Relaxed surfaces of PdAg2O3 (Imma)

Miller indices refer to the conventional cell with roughly a = 6.2 Å, b = 6.0 Å, c = 11.0 Å. A slab's termination, or an adsorbate's site, needn't be the most stable one. Unless it was free, the lattice is the bulk crystal's, which may come from another functional.

A (103) slab (32 Ag, 48 O and 16 Pd atoms), relaxed in r2SCAN with the first 36 atoms held:
96
Lattice="11.1437 0 0 -3.2188 11.5377 0 0 0 26.993" pbc="T T F"
O 6.653 3.411 11.639
O 5.044 9.179 11.639
Pd 0 0 11.922
Ag 5.572 0 11.922
Pd -0.805 2.884 11.922
Ag 4.767 2.884 11.922
Pd -1.609 5.769 11.922
Ag 3.962 5.769 11.922
Pd -2.414 8.653 11.922
Ag 3.158 8.653 11.922
O 2.881 2.358 12.206
O 1.272 8.127 12.206
O 10.081 1.258 13.072
O 9.28 4.144 13.065
O 8.471 7.027 13.072
O 7.671 9.912 13.065
Ag 8.114 0.709 13.497
Ag 7.309 3.594 13.497
Ag 6.504 6.478 13.497
Ag 5.7 9.362 13.497
O 6.147 0.16 13.921
O 5.338 3.044 13.928
O 4.537 5.929 13.921
O 3.728 8.813 13.928
O 0.593 4.829 14.787
O -1.016 10.598 14.787
Pd 5.084 1.418 15.071
Ag 10.656 1.418 15.071
Pd 4.279 4.303 15.071
Ag 9.851 4.303 15.071
Pd 3.474 7.187 15.071
Ag 9.046 7.187 15.071
Pd 2.67 10.072 15.071
Ag 8.242 10.072 15.071
O 7.965 3.777 15.354
O 6.355 9.545 15.354
O 9.859 2.672 7.231
O 8.25 8.441 7.231
Ag 8.379 1.422 7.762
Ag 6.769 7.191 7.762
O 6.828 0.141 8.033
Ag 0.234 1.524 7.96
O 5.219 5.91 8.033
Ag -1.376 7.293 7.96
O 5.999 2.96 8.091
O 4.39 8.729 8.091
O 1.958 0.845 8.704
O 0.349 6.614 8.704
Ag 10.03 3.857 8.886
Ag 8.421 9.626 8.886
Pd 5.562 1.322 8.976
Pd 4.804 4.193 8.953
Pd 3.953 7.091 8.976
Pd 3.195 9.962 8.953
O 3.488 5.381 9.905
O 1.878 11.15 9.905
O 4.255 2.511 9.956
O 2.645 8.28 9.956
Ag 1.443 4.882 10.137
Ag -0.167 10.65 10.137
Ag 2.26 1.852 10.395
Ag 0.65 7.621 10.395
O 0.243 1.602 10.798
O -0.558 4.5 10.793
O -1.367 7.371 10.798
O -2.167 10.269 10.793
O 4.118 2.705 16.198
O 3.223 5.564 16.196
O 2.508 8.473 16.198
O 1.614 11.333 16.196
Ag 1.279 5.026 16.621
Ag -0.33 10.794 16.621
Ag 2.206 2.178 16.789
Ag 0.597 7.947 16.789
O 0.196 1.617 17.046
O -0.702 4.475 17.048
O -1.413 7.386 17.046
O -2.311 10.244 17.048
Pd 10.001 2.773 18.029
Pd 9.184 5.703 18.029
Pd 8.392 8.542 18.029
Pd 7.575 11.472 18.029
O 1.715 5.15 18.556
O 0.105 10.919 18.556
O 9.59 1.128 18.917
Ag 4.163 1.184 18.904
Ag 3.36 4.034 18.906
O 8.726 3.997 18.885
O 7.981 6.897 18.917
Ag 2.553 6.953 18.904
Ag 1.75 9.803 18.906
O 7.116 9.765 18.885
Ag 6.802 3.46 19.047
Ag 5.192 9.229 19.047
O 4.926 2.937 19.49
O 3.317 8.706 19.49

A (103) slab (16 Ag, 24 O and 8 Pd atoms), relaxed in r2SCAN with the first 18 atoms held:
48
Lattice="5.9892 0 0 2.9946 10.7338 0 0 0 26.5686" pbc="T T F"
O 1.497 1.869 11.639
Pd 2.995 5.278 11.922
Pd 5.989 5.278 11.922
Ag 4.492 10.645 11.922
Ag 7.486 10.645 11.922
O 4.492 8.687 12.206
O 1.497 4.597 13.065
O 4.492 4.592 13.072
Ag 1.497 2.55 13.497
Ag 4.492 2.55 13.497
O 1.497 0.504 13.928
O 4.492 0.508 13.921
O 7.486 7.147 14.787
Ag 1.497 5.189 15.071
Ag 4.492 5.189 15.071
Pd 2.995 10.556 15.071
Pd 5.989 10.556 15.071
O 1.497 3.231 15.354
O 1.497 0.039 7.423
O 4.492 0.08 7.395
Ag 1.497 2.124 7.915
Ag 4.492 1.982 8.176
O 4.492 7.462 8.48
Pd 2.991 10.371 8.631
Pd 5.993 10.371 8.631
Ag 4.492 5.472 8.657
O 4.492 3.597 9.259
O 7.486 9.921 9.94
O 4.492 9.985 9.92
Ag 1.497 3.502 10.229
Ag 7.486 7.848 10.273
Ag 4.492 7.997 10.367
O 7.486 5.819 10.699
O 4.492 6.01 10.854
O 7.486 9.865 16.142
O 4.492 9.968 16.274
Ag 7.486 7.879 16.661
Ag 4.492 7.89 16.808
Ag 1.497 1.575 16.938
O 4.492 5.744 17.129
O 7.486 5.751 17.086
O 4.492 2.058 17.519
Pd 2.995 4.504 17.706
Pd 5.989 4.504 17.706
Ag 4.492 0.057 18.23
O 1.497 3.349 18.195
O 4.492 3.232 18.267
O 7.486 8.73 18.433

A (110) slab (12 Ag, 18 O and 6 Pd atoms), relaxed in r2SCAN with the first 12 atoms held:
36
Lattice="6.9746 0 0 -1.6955 6.7654 0 0 0 26.1954" pbc="T T F"
Ag 4.705 1.561 11.489
Ag 0.37 4.943 11.489
Pd 3.857 4.943 11.489
O 3.045 1.46 12.562
O 5.555 4.944 12.562
O 3.451 6.585 12.562
Ag 5.991 3.208 13.634
Ag 1.656 6.591 13.634
Pd 5.143 6.591 13.634
O 6.426 1.473 14.706
O 1.962 4.956 14.706
O -0.14 6.597 14.706
O 4.875 4.608 7.301
Ag 4.963 2.784 8.225
Ag -0.335 5.266 8.368
Ag 4.048 6.045 8.447
O 2.463 1.514 8.48
O 0.653 3.302 8.742
Pd 0.521 1.292 8.912
O 5.594 1.143 9.435
Pd 2.431 3.232 9.51
Ag 1.538 6.732 9.519
O 4.238 3.287 10.483
O 2.164 4.989 10.459
Ag 4.613 1.303 15.775
Pd 1.169 1.465 15.822
Ag 0.392 4.968 15.916
O 2.835 1.352 16.796
O 1.012 3.238 16.822
O 5.757 4.822 17.169
O -0.021 1.03 17.561
Ag 6.156 2.919 17.741
Pd 2.887 3.084 17.75
Ag 4.138 6.153 17.659
O 2.741 4.867 18.151
O 4.449 2.553 18.635

A (114) slab (20 Ag, 30 O and 10 Pd atoms), relaxed in r2SCAN with the first 21 atoms held:
60
Lattice="8.5813 0 0 4.0694 10.1895 0 0 0 25.9055" pbc="T T F"
Pd 4.291 2.967 11.213
Ag 6.325 8.062 11.213
Ag 10.616 8.062 11.213
O 5.336 4.593 11.762
O 5.225 9.731 11.829
O 9.626 4.681 11.9
Pd 2.201 1.162 12.37
Ag 4.235 6.257 12.37
Ag 8.526 6.257 12.37
O 7.426 7.832 12.841
O 3.246 2.782 12.912
O 11.716 7.921 12.979
Ag 2.145 4.451 13.528
Ag 6.436 4.451 13.528
Pd 4.18 9.546 13.528
O 1.156 0.981 14.076
O 9.626 6.12 14.144
O 5.446 1.07 14.214
Ag 4.346 2.645 14.685
Ag 8.637 2.645 14.685
Pd 10.671 7.74 14.685
O 9.393 6.979 7.321
Ag 3.715 2.378 7.93
Pd 10.549 8.42 7.904
O 4.997 0.827 7.963
Ag 9.246 4.566 7.977
O 7.304 5.212 8.307
O 11.646 9.967 8.358
O 2.463 3.826 8.477
Pd 8.28 6.828 8.912
Ag 6.545 1.42 9.046
O 5.439 3.085 9.566
O 9.416 8.368 9.556
Ag 1.213 2.682 9.69
O 4.918 8.068 9.779
Ag 8.194 10.04 9.919
Pd 6.382 4.776 10.019
Ag 4.193 9.883 10.051
O 8.12 1.621 10.329
O 3.051 1.491 10.617
O 7.348 6.416 10.632
O 3.252 4.238 15.155
O 11.752 9.337 15.205
O 7.55 4.336 15.289
Ag 6.736 0.899 15.714
Ag 2.238 0.821 15.915
Pd 8.619 5.916 15.885
O 5.509 2.491 16.379
O 9.664 7.55 16.417
O 8.284 1.374 16.895
Pd 6.565 4.1 17.027
Ag 8.486 9.197 16.968
Ag 11.452 7.539 17.534
O 3.426 0.705 17.613
O 7.721 5.626 17.599
Ag 4.42 9.874 17.716
Ag 6.214 6.945 17.898
Pd 4.478 2.263 18.076
O 4.63 8.015 18.472
O 5.525 3.755 18.596
